Relaxed structures: P63/mmc Sr(10-11) on F-43m TiPtGe(100)

3 cells of Sr(10-11) on 6 of TiPtGe(100), with [2-1-1-3] along [01-1]; the film is strained by +4.9% and −1.9% in the plane and −1.2% along its normal. The learned potential PET-MAD placed the film on the substrate, for up to three pairs of terminations. DFT then relaxed up to 6 Å on each side of the interface, with the rest of the substrate held and the rest of the film rigid, and the same atoms of each slab alone.

The interface (Ge48Pt48Sr24Ti48), relaxed in r2SCAN+rVV10:
168
Lattice="0 8.3962 0 -12.5942 -4.1981 0 0 0 48" pbc="T T F"
Pt -8.402 -2.109 6.664
Pt -4.204 2.089 6.664
Pt -0.006 6.287 6.664
Ge -4.201 -0.134 7.664
Ge -8.396 0.117 7.667
Ge 0 0.117 7.667
Ge -8.399 4.064 7.664
Ge -0.003 4.064 7.664
Ge -4.198 4.315 7.667
Ti -10.691 -2.1 7.756
Ti -10.304 2.098 7.759
Ti -6.493 2.098 7.756
Ti -1.907 2.098 7.759
Ti -6.106 6.296 7.759
Ti -2.295 6.296 7.756
Pt -10.497 -0.004 9.228
Pt -6.297 -0.003 9.231
Pt -2.101 -0.004 9.228
Pt -10.495 4.195 9.231
Pt -6.299 4.194 9.228
Pt -2.099 4.195 9.231
Ge -10.493 -2.102 10.701
Ti -8.396 0.006 10.672
Ti -4.198 -0.006 10.673
Ti 0 0.006 10.672
Ge -10.494 2.095 10.701
Ge -6.295 2.096 10.701
Ge -2.098 2.095 10.701
Ti -8.396 4.192 10.673
Ti -4.198 4.204 10.672
Ti 0 4.192 10.673
Ge -6.296 6.293 10.701
Ge -2.097 6.294 10.701
Pt -8.396 -2.099 12.162
Pt -8.396 2.099 12.162
Pt -4.198 2.099 12.162
Pt 0 2.099 12.162
Pt -4.198 6.297 12.162
Pt 0 6.297 12.162
Ti -10.495 -2.099 13.646
Ti -6.297 -2.099 13.646
Ge -8.396 0 13.646
Ge -4.198 0 13.646
Ge 0 0 13.646
Ti -10.495 2.099 13.646
Ti -6.297 2.099 13.646
Ti -2.099 2.099 13.646
Ge -8.396 4.198 13.646
Ge -4.198 4.198 13.646
Ge 0 4.198 13.646
Ti -2.099 6.297 13.646
Pt -10.495 0 15.13
Pt -6.297 0 15.13
Pt -2.099 0 15.13
Pt -10.495 4.198 15.13
Pt -6.297 4.198 15.13
Pt -2.099 4.198 15.13
Ge -10.495 -2.099 16.615
Ge -6.297 -2.099 16.615
Ti -8.396 0 16.615
Ti -4.198 0 16.615
Ti 0 0 16.615
Ge -10.495 2.099 16.615
Ge -6.297 2.099 16.615
Ge -2.099 2.099 16.615
Ti -8.396 4.198 16.615
Ti -4.198 4.198 16.615
Ti 0 4.198 16.615
Ge -2.099 6.297 16.615
Pt -8.396 -2.099 18.099
Pt -8.396 2.099 18.099
Pt -4.198 2.099 18.099
Pt 0 2.099 18.099
Pt -4.198 6.297 18.099
Pt 0 6.297 18.099
Ti -10.495 -2.099 19.583
Ti -6.297 -2.099 19.583
Ge -8.396 0 19.583
Ge -4.198 0 19.583
Ge 0 0 19.583
Ti -10.495 2.099 19.583
Ti -6.297 2.099 19.583
Ti -2.099 2.099 19.583
Ge -8.396 4.198 19.583
Ge -4.198 4.198 19.583
Ge 0 4.198 19.583
Ti -2.099 6.297 19.583
Pt -10.495 0 21.067
Pt -6.297 0 21.067
Pt -2.099 0 21.067
Pt -10.495 4.198 21.067
Pt -6.297 4.198 21.067
Pt -2.099 4.198 21.067
Ge -10.495 -2.099 22.552
Ge -6.297 -2.099 22.552
Ti -8.396 0 22.552
Ti -4.198 0 22.552
Ti 0 0 22.552
Ge -10.495 2.099 22.552
Ge -6.297 2.099 22.552
Ge -2.099 2.099 22.552
Ti -8.396 4.198 22.552
Ti -4.198 4.198 22.552
Ti 0 4.198 22.552
Ge -2.099 6.297 22.552
Pt -8.396 -2.099 24.036
Pt -8.396 2.099 24.036
Pt -4.198 2.099 24.036
Pt 0 2.099 24.036
Pt -4.198 6.297 24.036
Pt 0 6.297 24.036
Ti -10.494 -2.091 25.524
Ge -8.393 0.002 25.495
Ge -4.195 -0.002 25.497
Ge -0.001 0.003 25.498
Ti -10.497 2.109 25.526
Ti -6.295 2.094 25.527
Ti -2.1 2.102 25.527
Ge -8.399 4.197 25.501
Ge -4.2 4.198 25.501
Ge -0.002 4.2 25.498
Ti -6.299 6.29 25.526
Ti -2.098 6.298 25.527
Pt -10.492 0.012 26.968
Pt -6.292 -0.01 26.972
Pt -2.097 0.001 26.973
Pt -10.501 4.212 26.973
Pt -6.303 4.19 26.974
Pt -2.102 4.202 26.978
Ti -8.393 -0.123 28.405
Ti -12.587 0.123 28.413
Ti -4.195 0.103 28.421
Ti -4.205 4.073 28.424
Ti -8.404 4.333 28.431
Ti -0.004 8.308 28.434
Ge -10.4 -2.086 28.559
Ge -6.397 -2.116 28.565
Ge -10.606 2.127 28.556
Ge -6.196 2.081 28.558
Ge -2.192 2.095 28.558
Ge -2.004 6.313 28.565
Pt -12.587 -2.063 29.836
Pt -8.402 2.115 29.794
Pt -4.203 6.264 29.828
Sr -6.314 -0.077 31.146
Sr -10.455 0.099 31.117
Sr -2.058 4.227 31.091
Sr -2.138 0.042 31.199
Sr -6.292 4.065 31.196
Sr -10.516 4.287 31.232
Sr -12.433 -1.214 34.258
Sr -3.98 5.224 34.383
Sr -8.095 -2.072 34.465
Sr -8.775 2.095 34.593
Sr -4.539 0.968 34.844
Sr -0.389 7.297 34.897
Sr -10.39 -3.167 37.588
Sr -1.993 2.43 37.588
Sr -6.192 3.83 37.588
Sr -7.278 -0.32 38.167
Sr -11.476 1.08 38.167
Sr -3.079 6.677 38.167
Sr -0.36 0.057 40.813
Sr -4.558 1.456 40.813
Sr -8.756 2.855 40.813
Sr -9.821 -1.29 41.348
Sr -1.424 4.308 41.348
Sr -5.623 5.707 41.348

The strained slab of P63/mmc Sr(10-11) alone (Sr24), relaxed in r2SCAN+rVV10:
24
Lattice="0 8.3962 0 -12.5942 -4.1981 0 0 0 24" pbc="T T F"
Sr -5.322 -1.231 6.914
Sr -9.52 0.168 6.914
Sr -1.124 5.766 6.914
Sr -2.162 1.623 7.424
Sr -6.36 3.023 7.424
Sr -10.558 4.422 7.424
Sr -7.864 -2.213 10.075
Sr -12.062 -0.813 10.075
Sr -3.666 4.784 10.075
Sr -4.743 0.631 10.634
Sr -8.941 2.031 10.634
Sr -0.545 7.628 10.634
Sr -10.423 -3.157 13.326
Sr -2.026 2.441 13.326
Sr -6.225 3.84 13.326
Sr -7.311 -0.309 13.905
Sr -11.509 1.09 13.905
Sr -3.112 6.687 13.905
Sr -0.393 0.067 16.551
Sr -4.591 1.466 16.551
Sr -8.789 2.866 16.551
Sr -9.854 -1.279 17.086
Sr -1.458 4.318 17.086
Sr -5.656 5.717 17.086
